Relaxed structures from a DFT study of an adlayer of atomic B on Ru(10-11)

They can include metastable forms and reference structures, such as a clean host or a free molecule. Learned potentials proposed many of the starting structures, and made any amorphous part.

A slab (B21Ru56), relaxed in rev-vdW-DF2 with the first 28 atoms held:
77
Lattice="9.7555 0 0 -4.8777 9.4871 0 0 0 22.5" pbc="T T F"
Ru 3.493 0 6
Ru 8.371 1.355 6
Ru 3.493 2.711 6
Ru -1.385 4.066 6
Ru 3.493 5.421 6
Ru -1.385 6.777 6
Ru 3.493 8.132 6
Ru 0.866 0 6.343
Ru 5.743 1.355 6.343
Ru 0.866 2.711 6.343
Ru 5.744 4.066 6.343
Ru 0.866 5.421 6.343
Ru 5.744 6.777 6.343
Ru 0.866 8.132 6.343
Ru 7.241 0 8.058
Ru 2.363 1.355 8.058
Ru 7.241 2.711 8.058
Ru 2.363 4.066 8.058
Ru -2.515 5.421 8.058
Ru 2.363 6.777 8.058
Ru -2.515 8.132 8.058
Ru 4.614 0 8.401
Ru -0.264 1.355 8.401
Ru 4.614 2.711 8.401
Ru -0.264 4.066 8.401
Ru 4.614 5.421 8.401
Ru -0.264 6.777 8.401
Ru 4.614 8.132 8.401
Ru 6.117 1.344 10.116
Ru 6.101 4.076 10.095
Ru 1.229 5.417 10.083
Ru 6.136 6.775 10.133
Ru 1.252 8.148 10.119
Ru -3.66 9.479 10.103
Ru 1.244 2.724 10.164
Ru 8.341 2.726 10.441
Ru 3.463 4.088 10.446
Ru 3.478 6.778 10.44
Ru 8.329 -0.001 10.473
Ru 3.449 1.323 10.46
Ru -1.413 5.416 10.484
Ru -1.412 8.136 10.454
Ru 0.109 1.366 12.058
Ru 5.012 2.682 12.092
Ru 0.18 6.808 12.107
Ru 5.027 8.128 12.127
Ru 0.095 4.073 12.241
Ru 4.984 5.424 12.213
Ru 0.092 9.486 12.221
Ru 2.379 5.395 12.531
Ru 2.343 0.037 12.627
Ru 7.276 1.335 12.563
Ru 7.262 4.06 12.601
Ru -2.402 6.805 12.699
Ru 2.445 8.167 12.669
Ru 2.402 2.696 12.904
B 3.732 6.658 13.449
B -1.099 2.772 13.488
B 3.778 4.14 13.516
B -1.157 5.351 13.547
B 3.793 1.214 13.571
B -1.124 8.28 13.568
B 1.166 1.338 13.95
B 5.471 1.304 14
B 5.457 3.95 13.982
B 1.464 4.157 13.999
B 6.329 5.382 14.026
B 5.422 6.787 13.954
B 0.58 8.206 13.98
B -4.706 9.484 14.05
B 0.494 5.45 14.061
B 4.368 2.667 14.223
B -0.514 6.826 14.197
B 4.248 8.013 14.222
B -0.599 1.458 14.271
B 6.551 0.01 14.417
B 8.211 0.005 14.45

A slab (B21Ru56), relaxed in rev-vdW-DF2 with the first 28 atoms held:
77
Lattice="9.7555 0 0 -4.8777 9.4871 0 0 0 22.5" pbc="T T F"
Ru 3.493 0 6
Ru 8.371 1.355 6
Ru 3.493 2.711 6
Ru -1.385 4.066 6
Ru 3.493 5.421 6
Ru -1.385 6.777 6
Ru 3.493 8.132 6
Ru 0.866 0 6.343
Ru 5.743 1.355 6.343
Ru 0.866 2.711 6.343
Ru 5.744 4.066 6.343
Ru 0.866 5.421 6.343
Ru 5.744 6.777 6.343
Ru 0.866 8.132 6.343
Ru 7.241 0 8.058
Ru 2.363 1.355 8.058
Ru 7.241 2.711 8.058
Ru 2.363 4.066 8.058
Ru -2.515 5.421 8.058
Ru 2.363 6.777 8.058
Ru -2.515 8.132 8.058
Ru 4.614 0 8.401
Ru -0.264 1.355 8.401
Ru 4.614 2.711 8.401
Ru -0.264 4.066 8.401
Ru 4.614 5.421 8.401
Ru -0.264 6.777 8.401
Ru 4.614 8.132 8.401
Ru 1.229 0.004 10.082
Ru 6.098 1.357 10.103
Ru 1.237 2.711 10.123
Ru 6.097 4.07 10.114
Ru 1.221 5.415 10.093
Ru 6.1 6.768 10.101
Ru 1.241 8.142 10.084
Ru 8.34 0.003 10.493
Ru 3.462 1.349 10.47
Ru 8.351 2.711 10.462
Ru 3.453 4.077 10.493
Ru -1.42 5.388 10.488
Ru 3.471 6.773 10.487
Ru -1.417 8.143 10.459
Ru 0.146 6.777 12.033
Ru 0.155 1.348 12.123
Ru 5.021 2.719 12.111
Ru 5.009 5.424 12.147
Ru 5.027 8.133 12.086
Ru 0.16 9.484 12.098
Ru 0.173 4.074 12.165
Ru 7.332 4.064 12.639
Ru 2.411 8.157 12.615
Ru -2.405 9.46 12.603
Ru 7.327 1.391 12.701
Ru 2.416 5.454 12.66
Ru 2.398 2.689 12.76
Ru -2.382 6.712 12.832
B 8.689 0.011 13.519
B 3.935 1.254 13.472
B -0.832 2.689 13.471
B 3.865 4.155 13.5
B -0.81 5.513 13.526
B 3.829 6.776 13.525
B -1.002 8.121 13.58
B 0.922 6.584 14.035
B -3.422 8.195 13.976
B 6.048 0.232 14.052
B 6.12 5.178 14.066
B 0.611 0.17 14.203
B 0.71 1.793 14.179
B 5.549 1.842 14.18
B 5.526 3.61 14.188
B 5.487 6.701 14.163
B 0.602 8.192 14.203
B 4.104 2.709 14.27
B 0.722 3.396 14.253
B 0.726 4.991 14.264
B 4.607 8.159 14.298

A slab (B22Ru56), relaxed in rev-vdW-DF2 with the first 28 atoms held:
78
Lattice="9.7555 0 0 -4.8777 9.4871 0 0 0 22.5" pbc="T T F"
Ru 3.493 0 6
Ru 8.371 1.355 6
Ru 3.493 2.711 6
Ru -1.385 4.066 6
Ru 3.493 5.421 6
Ru -1.385 6.777 6
Ru 3.493 8.132 6
Ru 0.866 0 6.343
Ru 5.743 1.355 6.343
Ru 0.866 2.711 6.343
Ru 5.744 4.066 6.343
Ru 0.866 5.421 6.343
Ru 5.744 6.777 6.343
Ru 0.866 8.132 6.343
Ru 7.241 0 8.058
Ru 2.363 1.355 8.058
Ru 7.241 2.711 8.058
Ru 2.363 4.066 8.058
Ru -2.515 5.421 8.058
Ru 2.363 6.777 8.058
Ru -2.515 8.132 8.058
Ru 4.614 0 8.401
Ru -0.264 1.355 8.401
Ru 4.614 2.711 8.401
Ru -0.264 4.066 8.401
Ru 4.614 5.421 8.401
Ru -0.264 6.777 8.401
Ru 4.614 8.132 8.401
Ru 1.228 0.006 10.083
Ru 6.1 1.361 10.105
Ru 1.24 2.712 10.129
Ru 6.1 4.063 10.103
Ru 1.228 5.419 10.082
Ru 6.117 6.779 10.109
Ru 1.242 8.135 10.11
Ru 8.343 0.019 10.483
Ru 3.467 1.345 10.468
Ru 8.345 2.709 10.465
Ru 3.468 4.071 10.47
Ru -1.411 5.397 10.482
Ru 3.479 6.762 10.467
Ru -1.401 8.142 10.467
Ru 5.03 0.003 12.106
Ru 0.158 1.364 12.139
Ru 5.006 2.712 12.113
Ru 0.157 4.059 12.138
Ru 5.032 5.423 12.106
Ru 0.144 6.771 12.06
Ru 5.021 8.143 12.061
Ru 2.469 5.44 12.626
Ru -2.412 9.479 12.627
Ru 7.311 1.389 12.681
Ru 7.31 4.039 12.674
Ru 2.379 2.714 12.813
Ru -2.415 6.744 12.795
Ru 2.463 8.17 12.794
B 8.706 0.107 13.54
B 3.917 1.266 13.487
B -0.839 2.712 13.486
B 3.913 4.16 13.484
B -1.051 5.319 13.536
B 3.851 6.735 13.536
B -1.026 8.181 13.532
B 1.399 6.679 13.952
B -3.477 8.235 13.952
B 6.027 0.234 14.06
B 6.035 5.194 14.06
B 0.607 0.251 14.209
B 5.53 1.836 14.201
B 0.697 1.895 14.21
B 0.698 3.533 14.21
B 5.53 3.594 14.197
B 0.603 5.177 14.207
B -0.333 6.716 14.234
B 5.469 6.739 14.208
B 0.591 8.174 14.208
B 4.548 8.198 14.237
B 4.09 2.715 14.279

A slab (B22Ru56), relaxed in rev-vdW-DF2 with the first 28 atoms held:
78
Lattice="9.7555 0 0 -4.8777 9.4871 0 0 0 22.5" pbc="T T F"
Ru 3.493 0 6
Ru 8.371 1.355 6
Ru 3.493 2.711 6
Ru -1.385 4.066 6
Ru 3.493 5.421 6
Ru -1.385 6.777 6
Ru 3.493 8.132 6
Ru 0.866 0 6.343
Ru 5.743 1.355 6.343
Ru 0.866 2.711 6.343
Ru 5.744 4.066 6.343
Ru 0.866 5.421 6.343
Ru 5.744 6.777 6.343
Ru 0.866 8.132 6.343
Ru 7.241 0 8.058
Ru 2.363 1.355 8.058
Ru 7.241 2.711 8.058
Ru 2.363 4.066 8.058
Ru -2.515 5.421 8.058
Ru 2.363 6.777 8.058
Ru -2.515 8.132 8.058
Ru 4.614 0 8.401
Ru -0.264 1.355 8.401
Ru 4.614 2.711 8.401
Ru -0.264 4.066 8.401
Ru 4.614 5.421 8.401
Ru -0.264 6.777 8.401
Ru 4.614 8.132 8.401
Ru 6.102 1.357 10.098
Ru 1.237 2.712 10.113
Ru 6.116 4.068 10.111
Ru 1.225 5.422 10.096
Ru 6.104 6.781 10.087
Ru 1.244 8.135 10.094
Ru -3.651 9.485 10.088
Ru 8.35 0.01 10.489
Ru 3.467 1.35 10.486
Ru 8.355 2.702 10.459
Ru 3.475 4.068 10.46
Ru -1.406 5.42 10.485
Ru 3.474 6.76 10.487
Ru -1.414 8.129 10.477
Ru 0.16 1.367 12.105
Ru 5.048 2.713 12.115
Ru 0.17 4.065 12.116
Ru 5.038 5.411 12.106
Ru 0.173 6.791 12.074
Ru 5.021 8.133 12.088
Ru 0.172 9.474 12.078
Ru 2.476 0.012 12.681
Ru 7.343 1.345 12.668
Ru 2.463 5.439 12.669
Ru -2.4 6.772 12.678
Ru 2.445 2.726 12.764
Ru 7.324 4.056 12.771
Ru 2.458 8.135 12.936
B 3.954 1.226 13.47
B -0.885 2.619 13.512
B 3.987 4.161 13.507
B -0.924 5.556 13.47
B 8.758 0.089 13.561
B 3.879 6.693 13.564
B -1.044 8.131 13.608
B 6.063 0.194 14.022
B 1.182 6.592 14.021
B -3.404 8.134 13.975
B 1.039 1.665 14.082
B 5.926 5.12 14.081
B 0.647 0.1 14.225
B 5.538 1.776 14.222
B 4.107 2.669 14.248
B 0.686 3.276 14.236
B 5.56 3.509 14.231
B -0.771 4.115 14.25
B 0.658 5.011 14.223
B 5.521 6.682 14.224
B 0.54 8.139 14.185
B 4.565 8.134 14.257

A slab (B22Ru56), relaxed in rev-vdW-DF2 with the first 28 atoms held:
78
Lattice="9.7555 0 0 -4.8777 9.4871 0 0 0 22.5" pbc="T T F"
Ru 3.493 0 6
Ru 8.371 1.355 6
Ru 3.493 2.711 6
Ru -1.385 4.066 6
Ru 3.493 5.421 6
Ru -1.385 6.777 6
Ru 3.493 8.132 6
Ru 0.866 0 6.343
Ru 5.743 1.355 6.343
Ru 0.866 2.711 6.343
Ru 5.744 4.066 6.343
Ru 0.866 5.421 6.343
Ru 5.744 6.777 6.343
Ru 0.866 8.132 6.343
Ru 7.241 0 8.058
Ru 2.363 1.355 8.058
Ru 7.241 2.711 8.058
Ru 2.363 4.066 8.058
Ru -2.515 5.421 8.058
Ru 2.363 6.777 8.058
Ru -2.515 8.132 8.058
Ru 4.614 0 8.401
Ru -0.264 1.355 8.401
Ru 4.614 2.711 8.401
Ru -0.264 4.066 8.401
Ru 4.614 5.421 8.401
Ru -0.264 6.777 8.401
Ru 4.614 8.132 8.401
Ru 1.224 0.024 10.098
Ru 6.107 1.345 10.112
Ru 1.227 2.709 10.146
Ru 6.103 4.092 10.108
Ru 1.23 5.403 10.103
Ru 6.113 6.77 10.083
Ru 1.257 8.132 10.107
Ru 8.345 0.019 10.446
Ru -1.403 5.425 10.44
Ru 3.461 1.346 10.462
Ru 8.334 2.724 10.482
Ru 3.455 4.071 10.475
Ru 3.478 6.732 10.483
Ru -1.41 8.143 10.466
Ru 5.003 8.134 12.042
Ru 4.987 2.716 12.09
Ru 0.131 6.777 12.068
Ru 0.123 9.482 12.137
Ru 0.131 1.403 12.207
Ru 0.129 4.049 12.205
Ru 5.022 5.438 12.245
Ru 2.438 0.002 12.627
Ru 7.262 1.351 12.626
Ru 7.274 4.077 12.558
Ru 2.443 5.424 12.645
Ru -2.452 6.779 12.596
Ru 2.425 8.157 12.749
Ru 2.391 2.73 12.857
B 8.74 0.047 13.423
B 3.885 1.27 13.449
B -1.062 5.415 13.427
B 3.952 4.16 13.542
B -1.078 8.119 13.533
B 3.801 6.731 13.608
B -0.92 2.717 13.734
B 5.465 6.811 13.861
B 5.662 3.55 14.02
B 1.391 6.66 13.953
B -3.445 8.238 13.955
B 6.004 0.179 14.071
B 0.599 0.252 14.236
B 7.22 2.827 14.225
B 0.558 5.153 14.212
B 0.56 8.144 14.199
B 4.566 8.208 14.249
B 5.686 1.8 14.295
B 0.728 1.888 14.277
B 4.189 2.694 14.264
B 0.717 3.523 14.276
B -0.302 6.698 14.29

A slab (B22Ru56), relaxed in rev-vdW-DF2 with the first 28 atoms held:
78
Lattice="9.7555 0 0 -4.8777 9.4871 0 0 0 22.5" pbc="T T F"
Ru 3.493 0 6
Ru 8.371 1.355 6
Ru 3.493 2.711 6
Ru -1.385 4.066 6
Ru 3.493 5.421 6
Ru -1.385 6.777 6
Ru 3.493 8.132 6
Ru 0.866 0 6.343
Ru 5.743 1.355 6.343
Ru 0.866 2.711 6.343
Ru 5.744 4.066 6.343
Ru 0.866 5.421 6.343
Ru 5.744 6.777 6.343
Ru 0.866 8.132 6.343
Ru 7.241 0 8.058
Ru 2.363 1.355 8.058
Ru 7.241 2.711 8.058
Ru 2.363 4.066 8.058
Ru -2.515 5.421 8.058
Ru 2.363 6.777 8.058
Ru -2.515 8.132 8.058
Ru 4.614 0 8.401
Ru -0.264 1.355 8.401
Ru 4.614 2.711 8.401
Ru -0.264 4.066 8.401
Ru 4.614 5.421 8.401
Ru -0.264 6.777 8.401
Ru 4.614 8.132 8.401
Ru 1.219 0.011 10.1
Ru 6.117 1.355 10.093
Ru 1.222 2.712 10.12
Ru 6.114 4.066 10.093
Ru 1.218 5.411 10.103
Ru 6.123 6.772 10.11
Ru 1.249 8.143 10.106
Ru 3.463 1.339 10.441
Ru 3.464 4.078 10.441
Ru 8.336 0.013 10.507
Ru -1.39 2.711 10.482
Ru -1.422 5.403 10.506
Ru 3.457 6.786 10.452
Ru -1.417 8.12 10.45
Ru 5.043 2.715 12.099
Ru 5.015 5.441 12.109
Ru 0.169 6.793 12.085
Ru 5.046 8.117 12.088
Ru 0.138 9.469 12.108
Ru 0.113 1.381 12.257
Ru 0.114 4.047 12.259
Ru 2.429 0.023 12.604
Ru 2.445 2.712 12.592
Ru 2.429 5.403 12.605
Ru 7.261 1.384 12.68
Ru 7.261 4.042 12.675
Ru -2.427 6.745 12.737
Ru 2.451 8.169 12.73
B 3.902 1.31 13.413
B 3.9 4.112 13.414
B 3.759 6.671 13.499
B -1.12 8.24 13.5
B 8.64 0.092 13.564
B -1.112 5.332 13.56
B -1.096 2.711 13.682
B 0.593 5.588 13.894
B -4.287 9.325 13.893
B 5.433 6.755 13.988
B 0.556 8.157 13.982
B 5.996 0.249 14.059
B 1.457 1.262 14.104
B 1.458 4.161 14.104
B 5.998 5.177 14.058
B -0.555 6.823 14.2
B 4.322 8.089 14.201
B 5.341 1.849 14.265
B 0.44 2.713 14.277
B 5.341 3.575 14.262
B 3.763 2.712 14.551
B 2.056 2.711 14.841
